Relaxed structures: amorphous Hf60Y16Zr16Mg8 oxide

A learned potential made each cell by melting and quenching, and DFT then relaxed it at 0 K.

A cell of the glass, with its volume free (Hf21Mg3O66Y6Zr6), relaxed in r2SCAN+rVV10:
102
Lattice="10.85 0 0 0 10.85 0 0 0 10.85" pbc="T T T"
O 5.918 2.285 0.104
O 6.482 7.455 0.321
Y 7.854 1.172 0.451
O 9.185 7.862 0.474
O 2.183 3.141 0.647
O 6.396 10.181 0.71
Zr 4.198 2.96 0.882
Zr 0.076 3.755 0.939
O 6.853 5.062 1.245
O 9.497 5.343 1.258
O 1.767 10.622 1.252
Hf 5.17 6.186 1.397
O 9.374 10.602 1.425
O 9.233 2.679 1.483
O 3.343 7.321 1.507
Mg 7.956 8.953 1.663
Zr 0.195 9.374 1.739
O 3.911 1.373 2.048
O 0.971 5.114 2.296
O 4.12 4.404 2.352
Mg 7.963 4.083 2.608
O 7.345 1.332 2.65
O 0.808 2.409 2.701
Y 5.51 10.827 2.655
O 1.115 7.84 2.81
Hf 10.272 6.429 2.891
Zr 9.823 1.312 3.023
Hf 2.264 0.636 3.138
O 9.43 8.307 3.106
O 5.009 6.924 3.307
O 0.389 10.705 3.329
Hf 2.259 3.995 3.353
O 7.034 9.271 3.43
O 3.421 9.774 3.384
Hf 3.037 7.737 3.477
O 8.918 5.32 3.818
O 6.589 3.639 4.122
O 3.045 2.315 4.213
O 9.209 2.827 4.316
O 2.911 5.7 4.349
Mg 5.94 8.136 4.485
O 8.859 0.359 4.581
O 5.524 0.784 4.7
Hf 7.225 1.85 4.679
O 0.135 6.144 4.827
Hf 8.681 9.269 4.83
Y 5.291 5.165 4.876
O 1.169 3.81 5.239
O 6.821 6.717 5.262
Zr 9.794 4.402 5.456
O 4.432 8.511 5.6
O 10.764 9.317 5.58
O 1.735 0.601 5.681
O 2.158 7.392 6.143
Hf 2.607 2.349 6.206
O 7.213 9.868 6.229
O 3.707 4.116 6.324
Hf 2.112 5.371 6.297
O 8.868 7.766 6.323
Hf 10.841 7.496 6.376
Y 4.902 10.514 6.416
O 8.101 4.926 6.63
O 7.506 1.807 6.679
O 5.133 6.085 6.981
Hf 0.983 10.271 7.127
O 0.21 5.551 7.217
Hf 7.253 6.744 7.202
O 9.73 3.154 7.268
O 3.94 1.448 7.376
Hf 3.848 7.804 7.464
O 2.924 9.618 7.602
Zr 7.968 0.098 7.796
O 1.655 3.27 7.88
O 5.813 3.329 7.925
O 5.956 8.157 8.036
O 9.87 10.394 7.984
Hf 7.828 3.5 8.072
O 0.53 8.357 8.124
O 2.934 6.075 8.28
O 5.81 10.696 8.528
Hf 4.758 4.919 8.625
Hf 10.761 4.179 8.686
O 1.337 0.481 8.839
O 8.791 7.04 8.871
Hf 5.265 1.727 9.047
O 6.729 5.452 9.008
O 7.63 1.689 9.163
O 3.856 3.274 9.501
Hf 9.793 8.637 9.466
O 7.991 9.65 9.52
Hf 2.075 2.199 9.59
O 8.938 4.345 9.621
O 3.975 8.349 9.697
Hf 6.002 9.009 9.881
O 0.133 2.622 10.049
Y 2.515 9.964 10.081
O 3.663 0.957 10.2
O 0.708 5.217 10.264
Y 2.304 6.637 10.493
O 4.271 5.476 10.596
Hf 8.141 6.025 10.678
O 0.785 8.59 10.688

A cell of the glass, with its volume free (Hf22Mg3O66Y6Zr5), relaxed in r2SCAN+rVV10:
102
Lattice="10.8862 0 0 0 10.8862 0 0 0 10.8862" pbc="T T T"
Hf 0.453 6.406 0.118
Hf 9.945 0.341 0.193
O 9.318 7.098 0.256
Hf 2.327 9.159 0.315
O 5.988 1.855 0.381
O 3.297 2.259 0.363
O 4.165 8.082 0.356
Hf 4.858 3.616 0.515
O 5.065 5.72 0.488
Mg 10.206 3.399 0.642
O 8.736 2.014 0.719
O 0.745 10.422 1.119
O 2.437 5.798 1.246
Hf 6.167 8.52 1.153
O 6.953 4.01 1.279
O 3.418 10.469 1.392
O 7.06 6.588 1.502
O 1.08 8.009 1.476
O 5.991 10.485 1.622
O 8.703 10.643 1.81
Y 1.943 1.37 1.92
Hf 7.29 1.356 1.942
O 10.588 5.791 1.999
O 0.818 3.213 2.346
Hf 8.884 7.062 2.268
Zr 4.106 6.301 2.423
O 4.551 4.235 2.483
O 4.918 8.217 2.787
O 7.426 8.498 2.822
Hf 1.263 5.029 2.895
Hf 0.802 9.298 3.079
Zr 6.655 4.551 3.245
Hf 4.457 10.249 3.278
O 9.807 8.535 3.367
O 0.778 0.341 3.536
O 3.798 1.273 3.485
O 6.659 2.514 3.499
O 8.498 5.547 3.461
O 2.705 9.256 3.737
O 5.569 6.111 3.94
O 2.773 6.23 3.922
Hf 8.395 10.09 3.933
O 8.69 1.236 3.975
O 6.337 10.396 4.311
O 0.576 4.874 4.746
Hf 6.181 7.887 4.655
O 0.815 8.001 4.782
Mg 9.449 4.849 4.992
Y 10.815 1.405 5.194
Hf 3.864 2.165 5.298
O 7.18 4.354 5.301
O 8.003 8.449 5.263
O 1.884 2.522 5.447
Hf 2.733 7.91 5.427
O 4.589 8.856 5.362
Hf 7.676 2.37 5.493
O 9.852 10.167 5.483
Hf 9.911 8.012 5.701
O 9.579 3.118 5.854
O 5.731 2.087 6.078
O 3.896 4.09 6.178
O 3.663 0.456 6.282
Zr 1.881 4.484 6.294
O 9.656 6.161 6.391
O 6.144 6.96 6.478
O 8.002 0.683 6.633
O 2.192 6.431 6.793
Y 5.871 10.881 6.858
O 2.159 9.013 6.998
Y 5.917 4.765 7.165
O 0.363 0.569 7.328
O 10.302 8.603 7.584
Hf 2.238 0.016 7.669
O 7.697 3.354 7.728
Hf 9.383 10.579 7.719
O 7.799 9.145 7.949
O 0.968 3.849 7.973
Mg 1.154 7.604 8.043
Y 9.59 4.647 8.066
Hf 6.101 7.971 8.264
O 4.964 9.564 8.427
O 4.872 6.404 8.631
O 2.974 1.673 8.654
O 7.778 6.249 8.659
O 6.069 1.135 8.777
O 10.586 6.536 9.048
O 9.058 1.076 9.221
Hf 9.027 7.881 9.208
Zr 7.45 2.378 9.517
O 2.442 10.218 9.568
Hf 1.865 3.019 9.702
O 6.065 4.052 9.668
O 9.805 9.651 9.837
O 3.379 4.352 9.878
O 1.936 7.448 9.888
Y 4.449 0.545 10.111
Hf 3.633 6.308 10.11
O 8.803 4.214 10.162
O 6.941 8.038 10.211
O 0.664 4.497 10.603
Zr 7.235 5.494 10.603
O 0.497 1.847 10.785

A cell of the glass, with its volume free (Hf21Mg2O65Y6Zr6), relaxed in r2SCAN+rVV10:
100
Lattice="10.7167 0 0 0 10.7167 0 0 0 10.7167" pbc="T T T"
Hf 7.464 0.579 0.125
Hf 4.831 3.096 0.198
O 10.173 6.193 0.253
O 0.231 8.814 0.437
O 4.805 7.338 0.533
O 0.516 3.265 0.553
O 2.094 6.666 0.606
O 8.3 9.433 0.597
O 2.997 3.935 0.659
Hf 7.128 5.326 0.692
O 5.69 10.301 0.704
O 3.687 1.39 0.781
O 0.84 0.6 0.939
Hf 6.509 8.386 1.183
O 8.844 1.113 1.487
Hf 1.942 2.297 1.635
O 5.411 4.58 1.572
O 6.033 2.094 1.701
Y 9.51 3.222 1.814
Hf 0.365 7.164 1.822
Zr 9.961 10.117 1.935
Y 3.472 5.591 2.151
O 7.031 6.8 2.199
O 7.783 4.39 2.463
O 9.446 8.075 2.543
O 3.629 9.56 2.523
Zr 4.805 0.399 2.561
O 10.225 5.448 2.768
O 6.471 9.542 2.945
O 0.306 1.958 3.059
O 0.928 9.033 3.075
O 1.883 3.967 3.169
O 3.127 1.578 3.301
Hf 6.124 3.494 3.279
O 1.795 6.645 3.281
Mg 8.366 6.168 3.491
O 4.359 7.041 3.612
Hf 2.726 8.477 3.868
O 9.416 10.441 3.906
O 4.303 4.213 3.955
O 5.718 1.687 4.201
Zr 0.616 5.191 4.403
Mg 10.087 8.639 4.383
O 8.478 2.686 4.509
Hf 10.018 1.442 4.674
Hf 2.516 2.773 4.754
O 6.574 4.908 4.845
Zr 6.766 9.037 4.85
O 8.311 7.691 4.906
O 4.894 10.014 5.067
O 9.341 5.317 5.209
Hf 4.633 5.845 5.233
O 0.477 3.407 5.507
O 0.476 6.924 5.548
O 2.32 9.602 5.531
O 1.278 1.236 5.738
O 3.218 7.332 5.843
O 2.581 4.943 5.889
Hf 8.001 4.032 6.002
Zr 5.549 1.202 6.137
O 5.73 7.718 6.095
O 3.886 2.583 6.241
O 7.239 10.537 6.164
O 10.086 9.031 6.32
Hf 9.297 6.962 6.615
O 9.804 0.856 6.719
Hf 4.068 8.997 6.698
Hf 0.902 10.162 6.864
O 6.737 2.669 7.055
Hf 1.757 6.694 7.15
O 4.979 5.295 7.191
O 4.364 0.16 7.429
Hf 0.336 2.466 7.382
O 7.916 5.571 7.39
O 9.284 3.385 7.632
Zr 3.569 3.973 7.752
Hf 8.456 10.307 7.837
O 8.168 8.173 7.874
O 2.044 8.615 7.885
O 1.512 3.831 8.212
O 10.679 6.605 8.163
Y 6.312 6.772 8.265
O 1.297 0.877 8.414
O 4.67 8.281 8.552
O 2.838 5.998 8.781
O 10.236 9.731 8.802
Hf 7.67 3.109 8.962
O 3.986 2.623 9.086
O 6.864 10.235 9.059
O 8.643 1.314 9.253
Y 4.605 0.248 9.558
O 6.09 4.545 9.742
Y 9.377 7.839 9.825
O 6.233 1.921 9.873
Hf 3.347 7.679 10.001
Hf 1.085 10.314 10.015
Y 1.091 4.971 10.115
O 2.919 9.616 10.232
O 7.317 7.068 10.317
O 8.437 3.924 10.641

A cell of the glass, with its volume free (Hf21Mg3O63Y4Zr6), relaxed in r2SCAN+rVV10:
97
Lattice="10.5358 0 0 0 10.5358 0 0 0 10.5358" pbc="T T T"
Hf 1.619 1.212 0.026
Hf 5.329 2.939 0.005
Hf 1.416 7.737 0.089
Hf 5.913 6.455 0.257
O 3.734 1.443 0.447
O 6.675 4.546 0.49
Y 8.583 1.589 0.596
Zr 4.029 9.777 0.728
O 5.49 8.313 1.049
Hf 7.546 9.152 1.027
O 6.334 0.278 1.124
O 9.464 5.735 1.104
Hf 0.332 4.307 1.347
O 1.829 5.982 1.264
O 2.822 8.237 1.594
O 9.021 10.322 1.704
Hf 3.398 4.835 1.83
O 9.832 2.794 1.934
O 4.643 3.254 1.949
O 1.571 0.791 2.028
O 5.026 5.959 2.175
O 7.33 6.711 2.216
O 7.173 2.56 2.288
O 0.147 7.994 2.33
O 2.006 3.465 2.599
Hf 6.675 4.569 2.611
O 4.222 10.477 2.677
Hf 3.196 1.782 2.835
Mg 0.129 10.086 2.8
Hf 9.239 6.661 2.955
Mg 5.729 7.713 3.022
O 7.063 9.219 3.096
Hf 6.29 0.701 3.183
O 0.356 5.533 3.308
Hf 1.911 7.253 3.304
Mg 8.737 2.805 3.539
O 8.377 4.824 3.732
O 2.993 5.451 3.857
O 4.925 1.946 4.081
O 3.95 7.792 4.069
O 1.593 9.194 4.081
O 5.684 4.374 4.29
O 7.564 1.472 4.621
O 9.568 10.165 4.637
O 2.592 1.077 4.665
Zr 3.649 9.739 4.654
O 10.092 2.597 4.848
Y 1.123 4.098 4.837
O 9.178 7.528 4.887
O 5.574 10.1 4.879
Hf 4.605 5.912 5.08
O 6.377 6.932 5.076
Y 7.363 8.96 5.349
O 1.374 7.072 5.413
Hf 0.236 8.886 5.609
Hf 5.708 2.692 5.805
Zr 9.15 1.276 6.01
Y 8.399 5.655 5.985
O 7.393 3.834 6.302
O 4.498 4.313 6.392
O 1.615 2.925 6.53
O 3.093 9.544 6.633
Zr 2.49 1.174 6.831
O 0.033 5.071 6.785
O 3.696 6.677 6.82
O 0.434 0.056 6.884
O 4.459 1.516 6.931
O 7.092 1.63 7.139
O 6.013 8.966 7.219
O 8.414 9.988 7.157
Hf 1.405 6.54 7.43
O 10.501 8.047 7.481
O 9.533 2.459 7.659
Hf 4.224 8.418 7.954
O 7.961 5.56 8.146
O 2.293 4.796 8.151
Zr 6.571 0.07 8.294
Hf 7.762 3.433 8.291
Hf 4.215 5.102 8.258
Hf 0.69 3.496 8.375
O 5.627 3.707 8.627
O 1.974 1.797 8.653
Zr 9.841 9.749 8.674
O 2.522 7.623 8.926
O 5.13 6.804 8.988
O 4.799 9.864 9.301
O 0.534 6.098 9.362
O 6.959 2.005 9.7
O 9.345 3.978 9.654
Hf 9.121 6.157 9.697
O 7.958 10.047 9.673
O 10.304 0.803 9.869
O 10.058 8.311 10.107
O 7.592 7.407 10.273
O 2.104 9.774 10.278
O 1.289 3.319 10.444
O 4.118 4.736 10.395

A cell of the glass, with its volume free (Hf21Mg3O64Y6Zr5), relaxed in r2SCAN+rVV10:
99
Lattice="10.698 0 0 0 10.698 0 0 0 10.698" pbc="T T T"
O 7.468 9.888 0.099
Hf 4.087 6.942 0.206
O 1.189 2.694 0.261
O 5.639 2.961 0.384
O 8.679 4.24 0.373
O 0.397 5.189 0.444
O 2.62 10.562 0.472
O 10.414 7.966 0.642
O 8.259 1.634 0.734
Zr 6.362 0.974 0.828
Mg 7.037 8.183 0.904
Hf 2.165 4.399 1.005
Hf 9.456 6.221 0.951
Zr 1.331 8.885 1.24
O 0.189 10.625 1.33
O 3.916 5.339 1.554
Hf 1.707 1.243 1.667
O 5.402 7.651 1.84
O 2.987 7.831 1.993
O 3.097 2.764 2.128
Hf 5.046 3.83 2.11
Hf 8.288 3.159 2.202
O 6.727 4.968 2.401
O 5.846 10.368 2.365
O 6.33 2.262 2.575
O 10.202 2.909 2.648
O 1.715 5.158 2.774
O 7.937 7.899 2.791
O 9.496 5.747 2.883
Hf 4.372 9.158 3.006
O 2.792 10.471 2.985
O 0.849 8.292 3.334
O 8.292 1.162 3.376
Hf 6.359 6.687 3.44
Mg 0.127 4.509 3.63
O 1.073 1.232 3.672
Zr 2.323 6.782 3.839
Y 7.658 9.858 3.956
O 4.775 3.581 4.102
O 4.291 6.237 4.214
O 8.216 3.415 4.362
O 5.755 8.601 4.411
Hf 9.924 1.742 4.479
Y 9.76 7.339 4.466
Hf 6.479 2.121 4.628
Y 2.882 2.33 4.646
Hf 1.456 10.003 4.641
O 10.033 10.266 4.58
O 3.121 8.621 4.738
O 0.829 6.024 5
O 4.763 1.221 5.239
O 0.485 3.364 5.208
O 6.635 5.909 5.242
O 8.36 8.623 5.627
Hf 4.914 4.88 5.7
O 7.584 0.89 5.879
O 1.99 0.731 6.049
Mg 7.845 4.586 6.057
O 6.218 3.346 6.242
O 0.652 8.792 6.224
O 3.26 3.716 6.329
O 9.213 6.059 6.279
Y 4.731 8.273 6.486
O 10.143 1.024 6.596
Zr 0.073 4.836 6.707
Hf 9.565 9.693 6.729
O 9.193 3.468 6.949
O 4.169 6.141 7.112
Y 4.869 1.735 7.505
Hf 8.373 1.812 7.565
O 1.453 6.209 7.631
O 5.184 10.2 7.581
O 2.977 8.874 7.729
Hf 1.133 1.338 7.832
O 6.727 7.967 7.872
O 7.199 5.083 8.002
Hf 2.936 4.828 8.12
O 1.177 3.516 8.197
Hf 1.19 8.122 8.207
O 9.805 8.189 8.187
Zr 8.314 6.706 8.315
O 8.328 10.474 8.29
O 2.99 1.121 8.539
O 4.532 3.696 8.623
O 6.825 2.235 8.704
O 0.66 10.273 8.734
O 9.88 5.306 8.761
Hf 6.517 9.622 8.932
O 9.905 1.868 9.097
Hf 3.482 10.016 9.407
Hf 6.228 4.152 9.49
O 5.221 0.392 9.949
Hf 10.316 3.727 9.867
O 2.809 5.449 10.038
O 4.962 8.569 9.974
O 2.256 8.198 10.106
O 5.559 5.842 10.24
Y 9.499 0.021 10.334
O 8.064 6.999 10.385

A cell of the glass, with its volume free (Hf21Mg3O66Y6Zr6), relaxed in r2SCAN+rVV10:
102
Lattice="10.8613 0 0 0 10.8613 0 0 0 10.8613" pbc="T T T"
O 2.189 7.662 0.12
Hf 9.746 9.469 0.108
Mg 6.407 9.615 0.057
O 8.12 10.691 0.249
O 8.252 5.409 0.293
Hf 5.489 2.009 0.439
O 3.516 5.502 0.465
O 7.382 2.431 0.557
O 1.43 4.113 0.676
O 4.523 8.949 0.767
Hf 0.651 2.233 0.925
O 3.853 2.964 1.225
Hf 1.402 6.1 1.247
Hf 2.565 9.526 1.155
Hf 7.736 7.107 1.347
O 2.403 0.653 1.442
O 5.656 6.678 1.418
O 0.535 9.471 1.385
Zr 8.328 3.885 1.685
O 9.246 8.366 1.777
O 10.003 1.172 1.897
O 6.744 8.988 2.008
O 5.487 1.2 2.294
Zr 4.512 4.971 2.328
O 6.277 3.943 2.38
Y 7.663 0.19 2.574
O 10.186 3.925 2.563
O 2.866 8.041 2.573
Hf 4.989 8.305 2.803
O 2.537 5.304 2.906
O 8.216 5.8 2.867
O 0.291 6.792 2.888
Zr 3.465 1.353 3.013
O 1.448 2.432 3.038
O 8.138 2.333 3.308
Zr 10.566 9.073 3.294
O 4.042 10.175 3.38
Zr 10.339 1.963 3.707
O 4.866 6.428 3.779
O 4.199 3.267 3.866
O 0.717 10.818 3.92
O 8.918 9.972 4.004
Mg 2.16 3.899 4.146
Hf 9.99 5.406 4.063
Hf 6.31 2.85 4.198
Y 2.224 7.025 4.41
O 5.893 8.678 4.627
O 6.524 0.77 4.714
O 9.927 3.602 5.136
O 7.044 4.336 5.126
Y 6.841 6.475 5.061
O 0.643 8.523 5.11
O 0.84 5.478 5.152
O 9.024 6.72 5.196
O 3.529 1.029 5.259
Hf 4.962 10.336 5.322
O 9.973 1.098 5.483
O 1.943 3.331 5.961
Hf 0.654 10.51 5.967
O 3.156 6.112 6.136
Y 8.071 10.715 6.244
Hf 3.495 2.418 6.811
O 5.286 3.188 6.844
O 4.11 9.176 6.77
Hf 10.123 2.616 6.881
Y 9.88 7.737 6.904
O 9.948 9.86 6.858
Hf 1.689 5.104 7.042
O 5.92 0.089 7.137
O 6.073 6.233 7.14
Mg 4.326 7.243 7.113
O 7.697 8.576 7.103
O 0.83 1.343 7.317
O 8.7 1.502 7.688
O 0.816 6.778 7.744
O 1.605 9.681 7.65
O 10.803 4.137 8.064
O 3.367 1.034 8.23
O 2.929 4.021 8.278
Hf 6.113 4.356 8.299
O 8.837 6.383 8.384
Hf 4.636 10.325 8.466
Hf 7.155 7.433 8.603
O 7.909 3.804 8.803
O 3.341 7.075 8.763
Hf 1.458 0.455 9.015
Hf 1.576 8.117 9.018
O 5.546 8.651 9.249
O 10.549 8.698 9.375
Hf 9.633 4.988 9.604
O 5.875 6.006 9.595
O 5.062 3.364 9.782
Y 8.658 1.626 9.86
O 2.653 9.888 9.915
O 5.511 0.397 10.135
O 1.889 2.094 10.139
O 10.662 0.522 10.224
Hf 3.045 3.745 10.294
O 7.898 8.166 10.418
Zr 4.42 7.18 10.47
O 0.041 6.114 10.646
O 9.862 3.214 10.817
